Relaxed structures from a DFT study of the aqueous cleavage of the Ge-O bond of Ge(OH)3-OSiH3 (a cluster model of SiGe's oxide) by NH3; 3 further explicit waters

They can include metastable forms and fragments. Learned potentials proposed many of the starting structures.

The reactants' complex (1 Ge, 15 H, 1 N, 7 O and 1 Si atoms, singlet), relaxed in B3LYP-D4 in a continuum of water:
25
pbc="F F F"
O -0.068 2.216 -0.145
Ge -0.724 0.919 0.897
O -1.84 1.75 2.028
O 0.459 -0.104 1.61
O -1.872 0.005 -0.156
Si -3.491 -0.313 -0.111
N 2.892 0.386 0.636
O 1.649 0.874 -1.886
O 0.872 -2.447 0.442
O -0.019 -1.267 -1.89
H 0.56 1.848 -0.811
H -1.414 1.957 2.875
H 1.938 0.201 1.106
H -4.283 0.932 -0.275
H -3.785 -1.235 -1.234
H -3.872 -0.957 1.171
H 3.356 1.194 1.062
H 2.702 0.58 -0.366
H 3.502 -0.433 0.721
H 1.076 0.069 -1.998
H 1.898 1.16 -2.778
H 0.658 -1.598 0.934
H 0.25 -3.107 0.784
H -0.789 -0.828 -1.474
H 0.344 -1.803 -1.143

The products' complex (1 Ge, 15 H, 1 N, 7 O and 1 Si atoms, singlet), relaxed in B3LYP-D4 in a continuum of water:
25
pbc="F F F"
O -0.637 1.74 -1.088
Ge -1.121 0.991 0.489
O -1.048 -0.797 0.682
O -2.07 1.977 1.672
O 2.575 -0.119 0.455
Si 2.856 -0.268 -1.167
N -2.938 0.658 -0.438
O 0.545 1.258 1.329
O -1.104 -2.181 -1.7
O 1.136 -1.988 1.899
H 0.267 2.087 -1.036
H -0.256 -1.138 1.164
H -1.496 2.3 2.384
H 2.905 1.065 -1.822
H 1.8 -1.077 -1.83
H 4.16 -0.954 -1.319
H -2.829 0.059 -1.261
H -3.371 1.532 -0.748
H -3.599 0.194 0.192
H 0.761 2.2 1.413
H 1.81 0.466 0.761
H 1.811 -1.48 1.396
H -0.275 -1.939 -2.139
H -1.075 -1.691 -0.844
H 1.192 -2.893 1.556

An intermediate (1 Ge, 15 H, 1 N, 7 O and 1 Si atoms, singlet), relaxed in B3LYP-D4 in a continuum of water:
25
pbc="F F F"
O 1.245 1.081 -0.921
Ge 0.51 -0.578 -1.148
O 1.001 -1.542 -2.606
O -0.674 -1.217 0.091
O -0.932 0.206 -2.088
Si -2.532 -0.092 -2.144
N 0.908 1.647 1.838
O 1.902 -1.365 -0.146
O 2.259 -0.761 2.442
O -1.771 0.666 1.758
H 0.704 1.722 -1.409
H 0.426 -1.303 -3.349
H -0.216 -1.799 0.718
H -2.84 -1.542 -2.289
H -3.249 0.403 -0.937
H -3.104 0.613 -3.324
H 1.122 1.637 0.817
H -0.115 1.477 1.942
H 1.18 2.535 2.268
H -2.437 1.166 1.264
H 2.745 -1.328 -0.621
H 1.425 0.846 2.265
H -1.452 -0.024 1.124
H 1.764 -1.41 2.964
H 2.132 -1.038 1.491

An intermediate (1 Ge, 15 H, 1 N, 7 O and 1 Si atoms, singlet), relaxed in B3LYP-D4 in a continuum of water:
25
pbc="F F F"
O 0.983 -0.122 -1.622
Ge -0.53 0.668 -0.986
O -1.409 -0.09 0.378
O -0.959 2.331 -1.552
O -1.602 -0.155 -2.267
Si -2.793 -1.267 -2.167
N 0.772 1.659 0.304
O 2.444 -1.581 0.179
O -0.462 0.362 2.916
O 2.102 -0.538 2.671
H 0.748 -0.698 -2.367
H -1.057 0.105 1.282
H -1.616 2.261 -2.263
H -2.345 -2.524 -1.508
H -3.982 -0.761 -1.429
H -3.225 -1.603 -3.55
H 0.274 2.308 0.919
H 1.3 1.015 0.901
H 1.45 2.206 -0.233
H 1.944 -1.053 -0.492
H 3.364 -1.57 -0.125
H 0.467 0.019 2.889
H -0.926 -0.207 3.547
H 2.274 -0.904 1.765
H 2.782 0.138 2.809

An intermediate (1 Ge, 15 H, 1 N, 7 O and 1 Si atoms, singlet), relaxed in B3LYP-D4 in a continuum of water:
25
pbc="F F F"
O -1.547 0.173 0.268
Ge 0.251 0.224 0.7
O 0.729 0.196 -1.113
O 1.972 -0.181 1.287
O 0.407 2.06 0.945
Si 0.635 3.239 -0.16
N -0.405 0.089 2.646
O 0.124 -1.909 0.749
O -1.299 -2.995 -1.195
O -0.733 -1.039 -2.973
H -1.661 0.102 -0.69
H 1.685 0.071 -1.194
H 2.42 0.652 1.499
H -0.408 3.239 -1.222
H 1.963 3.151 -0.827
H 0.569 4.547 0.546
H -1.307 0.557 2.767
H 0.264 0.525 3.287
H -0.52 -0.885 2.936
H 1.003 -2.318 0.697
H -0.13 -0.561 -2.336
H -2.248 -2.975 -0.999
H -0.432 -2.323 0.02
H -1.165 -2.332 -1.924
H -0.17 -1.307 -3.715

An intermediate (1 Ge, 15 H, 1 N, 7 O and 1 Si atoms, singlet), relaxed in B3LYP-D4 in a continuum of water:
25
pbc="F F F"
O 1.904 0.227 1.379
Ge 0.072 0.415 1.138
O -1.603 0.853 0.473
O -0.282 0.717 2.929
O 0.633 0.149 -0.943
Si 2.19 -0.196 -1.461
N 0.513 2.396 0.781
O -0.248 -1.442 1.115
O -1.908 -2.492 -0.7
O -1.296 -0.595 -2.513
H 2.093 -0.684 1.647
H -2.094 0.04 0.283
H -1.23 0.88 3.047
H 3.074 0.959 -1.205
H 2.078 -0.411 -2.926
H 2.722 -1.428 -0.84
H 0.665 2.582 -0.214
H 1.358 2.684 1.282
H -0.255 2.998 1.09
H -0.476 -1.727 2.013
H -0.134 -0.075 -1.57
H -2.803 -2.482 -0.329
H -1.319 -2.126 0.019
H -1.652 -1.306 -1.914
H -2.004 0.064 -2.581
